Relaxed surfaces of Sb2S3 (Pnma)

Miller indices refer to the conventional cell with roughly a = 11.3 Å, b = 3.8 Å, c = 11.2 Å. A slab's termination, or an adsorbate's site, needn't be the most stable one. Unless it was free, the lattice is the bulk crystal's, which may come from another functional.

A (100) slab (12 S and 8 Sb atoms), relaxed in r2SCAN:
20
Lattice="3.7933 0 0 0 10.9662 0 0 0 24.442" pbc="T T F"
S 2.845 7.516 6.726
Sb 0.948 5.876 7.495
S 0.948 10.411 7.527
S 2.845 4.057 8.723
Sb 2.845 9.228 8.678
Sb 0.948 1.889 9.618
S 0.948 6.839 9.732
S 2.845 0.546 10.667
Sb 2.845 5.113 10.94
S 0.948 3.357 11.657
S 2.845 8.84 12.785
Sb 0.948 10.596 13.502
S 0.948 6.029 13.775
S 2.845 1.356 14.71
Sb 2.845 7.372 14.824
S 0.948 9.54 15.719
Sb 0.948 3.745 15.764
Sb 2.845 0.393 16.947
S 2.845 4.927 16.915
S 0.948 2.033 17.716

A (100) slab with CO added as an adsorbate (1 C, 1 O, 24 S and 16 Sb atoms), relaxed in r2SCAN with the first 26 atoms held:
42
Lattice="7.5866 0 0 0 10.9662 0 0 0 24.442" pbc="T T F"
S 2.845 7.516 5.476
S 6.638 7.516 5.476
Sb 0.948 5.876 6.245
Sb 4.742 5.876 6.245
S 0.948 10.411 6.277
S 4.742 10.411 6.277
Sb 2.845 9.228 7.428
Sb 6.638 9.228 7.428
S 2.845 4.057 7.473
S 6.638 4.057 7.473
Sb 0.948 1.889 8.368
Sb 4.742 1.889 8.368
S 0.948 6.839 8.482
S 4.742 6.839 8.482
S 2.845 0.546 9.417
S 6.638 0.546 9.417
Sb 2.845 5.113 9.69
Sb 6.638 5.113 9.69
S 0.948 3.357 10.407
S 4.742 3.357 10.407
S 2.845 8.84 11.535
S 6.638 8.84 11.535
Sb 0.948 10.596 12.252
Sb 4.742 10.596 12.252
S 0.948 6.029 12.525
S 4.742 6.029 12.525
S 2.845 1.351 13.468
S 6.639 1.353 13.468
Sb 2.845 7.366 13.572
Sb 6.639 7.368 13.572
Sb 0.949 3.738 14.543
Sb 4.742 3.738 14.542
S 0.948 9.543 14.472
S 4.742 9.543 14.473
Sb 2.846 0.381 15.703
Sb 6.64 0.377 15.699
S 2.845 4.932 15.684
S 6.638 4.93 15.685
S 0.949 2.024 16.478
S 4.742 2.024 16.478
O 2.957 7.92 20.455
C 3.544 7.448 21.292

A (100) slab (24 S and 16 Sb atoms), relaxed in HSE06+D4 with the first 26 atoms held:
40
Lattice="7.5866 0 0 0 10.9662 0 0 0 24.442" pbc="T T F"
S 2.845 7.516 5.476
S 6.638 7.516 5.476
Sb 0.948 5.876 6.245
Sb 4.742 5.876 6.245
S 0.948 10.411 6.277
S 4.742 10.411 6.277
Sb 2.845 9.228 7.428
Sb 6.638 9.228 7.428
S 2.845 4.057 7.473
S 6.638 4.057 7.473
Sb 0.948 1.889 8.368
Sb 4.742 1.889 8.368
S 0.948 6.839 8.482
S 4.742 6.839 8.482
S 2.845 0.546 9.417
S 6.638 0.546 9.417
Sb 2.845 5.113 9.69
Sb 6.638 5.113 9.69
S 0.948 3.357 10.407
S 4.742 3.357 10.407
S 2.845 8.84 11.535
S 6.638 8.84 11.535
Sb 0.948 10.596 12.252
Sb 4.742 10.596 12.252
S 0.948 6.029 12.525
S 4.742 6.029 12.525
S 2.845 1.336 13.373
S 6.638 1.336 13.373
Sb 2.845 7.371 13.543
Sb 6.638 7.371 13.543
Sb 0.948 3.706 14.342
Sb 4.742 3.706 14.342
S 0.948 9.547 14.444
S 4.742 9.547 14.444
S 2.845 4.856 15.494
S 6.638 4.856 15.494
Sb 2.845 0.411 15.612
Sb 6.638 0.411 15.612
S 0.948 2.043 16.318
S 4.742 2.043 16.318

A (100) slab (12 S and 8 Sb atoms), relaxed in r2SCAN+D4:
20
Lattice="3.8398 0 0 0 11.2484 0 0 0 24.7505" pbc="T T F"
S 2.88 9.15 7.147
Sb 0.96 10.811 7.848
S 0.96 6.282 7.931
S 2.88 1.427 8.976
Sb 2.88 7.437 9.079
Sb 0.96 3.649 9.856
S 0.96 9.91 10.105
S 2.88 4.975 10.894
Sb 2.88 0.414 11.214
S 0.96 2.186 11.883
S 2.88 7.81 12.868
Sb 0.96 6.038 13.537
S 0.96 10.6 13.856
S 2.88 4.286 14.646
Sb 2.88 9.273 14.894
Sb 0.96 1.813 15.672
S 0.96 7.051 15.774
S 2.88 0.658 16.819
Sb 2.88 5.187 16.902
S 0.96 3.525 17.604

A (100) slab with CO added as an adsorbate (1 C, 1 O, 24 S and 16 Sb atoms), relaxed in r2SCAN+D4 with the first 26 atoms held:
42
Lattice="7.6796 0 0 0 11.2484 0 0 0 24.7505" pbc="T T F"
S 2.88 9.15 5.897
S 6.72 9.15 5.897
Sb 0.96 10.811 6.598
Sb 4.8 10.811 6.598
S 0.96 6.282 6.681
S 4.8 6.282 6.681
S 2.88 1.427 7.726
S 6.72 1.427 7.726
Sb 2.88 7.437 7.829
Sb 6.72 7.437 7.829
Sb 0.96 3.649 8.606
Sb 4.8 3.649 8.606
S 0.96 9.91 8.855
S 4.8 9.91 8.855
S 2.88 4.975 9.644
S 6.72 4.975 9.644
Sb 2.88 0.414 9.964
Sb 6.72 0.414 9.964
S 0.96 2.186 10.633
S 4.8 2.186 10.633
S 2.88 7.81 11.618
S 6.72 7.81 11.618
Sb 0.96 6.038 12.287
Sb 4.8 6.038 12.287
S 0.96 10.6 12.606
S 4.8 10.6 12.606
S 2.879 4.286 13.395
S 6.715 4.287 13.398
Sb 2.88 9.271 13.644
Sb 6.72 9.274 13.644
Sb 0.956 1.816 14.416
Sb 4.793 1.817 14.411
S 0.959 7.051 14.525
S 4.795 7.054 14.523
S 2.876 0.661 15.562
S 6.713 0.66 15.558
Sb 2.875 5.181 15.653
Sb 6.712 5.187 15.655
S 0.955 3.524 16.353
S 4.797 3.522 16.353
O 6.627 10.947 21.004
C 6.901 10 21.547

A (100) slab (24 S and 16 Sb atoms), relaxed in HSE06+D4 with the first 26 atoms held:
40
Lattice="7.6796 0 0 0 11.2484 0 0 0 24.7505" pbc="T T F"
S 2.88 9.15 5.897
S 6.72 9.15 5.897
Sb 0.96 10.811 6.598
Sb 4.8 10.811 6.598
S 0.96 6.282 6.681
S 4.8 6.282 6.681
S 2.88 1.427 7.726
S 6.72 1.427 7.726
Sb 2.88 7.437 7.829
Sb 6.72 7.437 7.829
Sb 0.96 3.649 8.606
Sb 4.8 3.649 8.606
S 0.96 9.91 8.855
S 4.8 9.91 8.855
S 2.88 4.975 9.644
S 6.72 4.975 9.644
Sb 2.88 0.414 9.964
Sb 6.72 0.414 9.964
S 0.96 2.186 10.633
S 4.8 2.186 10.633
S 2.88 7.81 11.618
S 6.72 7.81 11.618
Sb 0.96 6.038 12.287
Sb 4.8 6.038 12.287
S 0.96 10.6 12.606
S 4.8 10.6 12.606
S 2.88 4.299 13.337
S 6.72 4.299 13.337
Sb 2.88 9.279 13.614
Sb 6.72 9.279 13.614
Sb 0.96 1.858 14.312
Sb 4.8 1.858 14.312
S 0.96 7.043 14.501
S 4.8 7.043 14.501
S 2.88 0.711 15.439
S 6.72 0.711 15.439
Sb 2.88 5.183 15.584
Sb 6.72 5.183 15.584
S 0.96 3.531 16.246
S 4.8 3.531 16.246

A (100) slab with CO added as an adsorbate (1 C, 1 O, 24 S and 16 Sb atoms), relaxed in HSE06+D4 with the first 26 atoms held:
42
Lattice="7.6796 0 0 0 11.2484 0 0 0 24.7505" pbc="T T F"
S 2.88 9.15 5.897
S 6.72 9.15 5.897
Sb 0.96 10.811 6.598
Sb 4.8 10.811 6.598
S 0.96 6.282 6.681
S 4.8 6.282 6.681
S 2.88 1.427 7.726
S 6.72 1.427 7.726
Sb 2.88 7.437 7.829
Sb 6.72 7.437 7.829
Sb 0.96 3.649 8.606
Sb 4.8 3.649 8.606
S 0.96 9.91 8.855
S 4.8 9.91 8.855
S 2.88 4.975 9.644
S 6.72 4.975 9.644
Sb 2.88 0.414 9.964
Sb 6.72 0.414 9.964
S 0.96 2.186 10.633
S 4.8 2.186 10.633
S 2.88 7.81 11.618
S 6.72 7.81 11.618
Sb 0.96 6.038 12.287
Sb 4.8 6.038 12.287
S 0.96 10.6 12.606
S 4.8 10.6 12.606
S 2.88 4.301 13.337
S 6.72 4.301 13.337
Sb 2.88 9.282 13.613
Sb 6.72 9.281 13.613
Sb 0.96 1.86 14.303
Sb 4.8 1.86 14.303
S 0.96 7.038 14.503
S 4.8 7.037 14.504
S 2.88 0.713 15.43
S 6.72 0.713 15.43
Sb 2.879 5.179 15.587
Sb 6.719 5.179 15.587
S 0.96 3.525 16.243
S 4.8 3.525 16.243
O 6.627 10.991 20.892
C 6.901 10.047 21.433

A (100) slab with CO added as an adsorbate (1 C, 1 O, 24 S and 16 Sb atoms), relaxed in r2SCAN+rVV10 with the first 26 atoms held:
42
Lattice="7.6817 0 0 0 11.215 0 0 0 24.7138" pbc="T T F"
S 2.881 9.119 5.891
S 6.722 9.119 5.891
Sb 0.96 10.776 6.593
Sb 4.801 10.776 6.593
S 0.96 6.26 6.676
S 4.801 6.26 6.676
S 2.881 1.428 7.722
S 6.722 1.428 7.722
Sb 2.881 7.408 7.831
Sb 6.722 7.408 7.831
Sb 0.96 3.636 8.591
Sb 4.801 3.636 8.591
S 0.96 9.881 8.855
S 4.801 9.881 8.855
S 2.881 4.963 9.635
S 6.722 4.963 9.635
Sb 2.881 0.413 9.962
Sb 6.722 0.413 9.962
S 0.96 2.19 10.63
S 4.801 2.19 10.63
S 2.881 7.798 11.584
S 6.722 7.798 11.584
Sb 0.96 6.021 12.252
Sb 4.801 6.021 12.252
S 0.96 10.57 12.579
S 4.801 10.57 12.579
S 2.882 4.275 13.366
S 6.72 4.275 13.366
Sb 2.885 9.249 13.627
Sb 6.717 9.249 13.627
Sb 0.96 1.827 14.359
Sb 4.801 1.813 14.379
S 0.96 7.03 14.496
S 4.801 7.032 14.481
S 2.865 0.672 15.523
S 6.736 0.671 15.523
Sb 2.88 5.175 15.626
Sb 6.722 5.175 15.626
S 0.96 3.519 16.315
S 4.801 3.511 16.322
C 4.795 9.438 16.563
O 4.787 9.153 17.654

A (100) slab (24 S and 16 Sb atoms), relaxed in HSE06+D4 with the first 26 atoms held:
40
Lattice="7.6817 0 0 0 11.215 0 0 0 24.7138" pbc="T T F"
S 2.881 9.119 5.891
S 6.722 9.119 5.891
Sb 0.96 10.776 6.593
Sb 4.801 10.776 6.593
S 0.96 6.26 6.676
S 4.801 6.26 6.676
S 2.881 1.428 7.722
S 6.722 1.428 7.722
Sb 2.881 7.408 7.831
Sb 6.722 7.408 7.831
Sb 0.96 3.636 8.591
Sb 4.801 3.636 8.591
S 0.96 9.881 8.855
S 4.801 9.881 8.855
S 2.881 4.963 9.635
S 6.722 4.963 9.635
Sb 2.881 0.413 9.962
Sb 6.722 0.413 9.962
S 0.96 2.19 10.63
S 4.801 2.19 10.63
S 2.881 7.798 11.584
S 6.722 7.798 11.584
Sb 0.96 6.021 12.252
Sb 4.801 6.021 12.252
S 0.96 10.57 12.579
S 4.801 10.57 12.579
S 2.881 4.278 13.312
S 6.722 4.278 13.312
Sb 2.881 9.25 13.592
Sb 6.722 9.25 13.592
Sb 0.96 1.848 14.294
Sb 4.801 1.848 14.294
S 0.96 7.035 14.466
S 4.801 7.035 14.466
S 2.881 0.706 15.424
S 6.722 0.706 15.424
Sb 2.881 5.172 15.553
Sb 6.722 5.172 15.553
S 0.96 3.532 16.227
S 4.801 3.532 16.227

A (100) slab with CO added as an adsorbate (1 C, 1 O, 24 S and 16 Sb atoms), relaxed in HSE06+D4 with the first 26 atoms held:
42
Lattice="7.6817 0 0 0 11.215 0 0 0 24.7138" pbc="T T F"
S 2.881 9.119 5.891
S 6.722 9.119 5.891
Sb 0.96 10.776 6.593
Sb 4.801 10.776 6.593
S 0.96 6.26 6.676
S 4.801 6.26 6.676
S 2.881 1.428 7.722
S 6.722 1.428 7.722
Sb 2.881 7.408 7.831
Sb 6.722 7.408 7.831
Sb 0.96 3.636 8.591
Sb 4.801 3.636 8.591
S 0.96 9.881 8.855
S 4.801 9.881 8.855
S 2.881 4.963 9.635
S 6.722 4.963 9.635
Sb 2.881 0.413 9.962
Sb 6.722 0.413 9.962
S 0.96 2.19 10.63
S 4.801 2.19 10.63
S 2.881 7.798 11.584
S 6.722 7.798 11.584
Sb 0.96 6.021 12.252
Sb 4.801 6.021 12.252
S 0.96 10.57 12.579
S 4.801 10.57 12.579
S 2.882 4.29 13.312
S 6.72 4.29 13.312
Sb 2.884 9.255 13.592
Sb 6.719 9.255 13.592
Sb 0.96 1.867 14.262
Sb 4.801 1.853 14.277
S 0.96 7.024 14.47
S 4.801 7.023 14.461
S 2.868 0.723 15.401
S 6.734 0.723 15.401
Sb 2.882 5.172 15.56
Sb 6.72 5.172 15.56
S 0.96 3.524 16.213
S 4.801 3.518 16.219
C 4.796 9.464 16.525
O 4.791 9.167 17.607
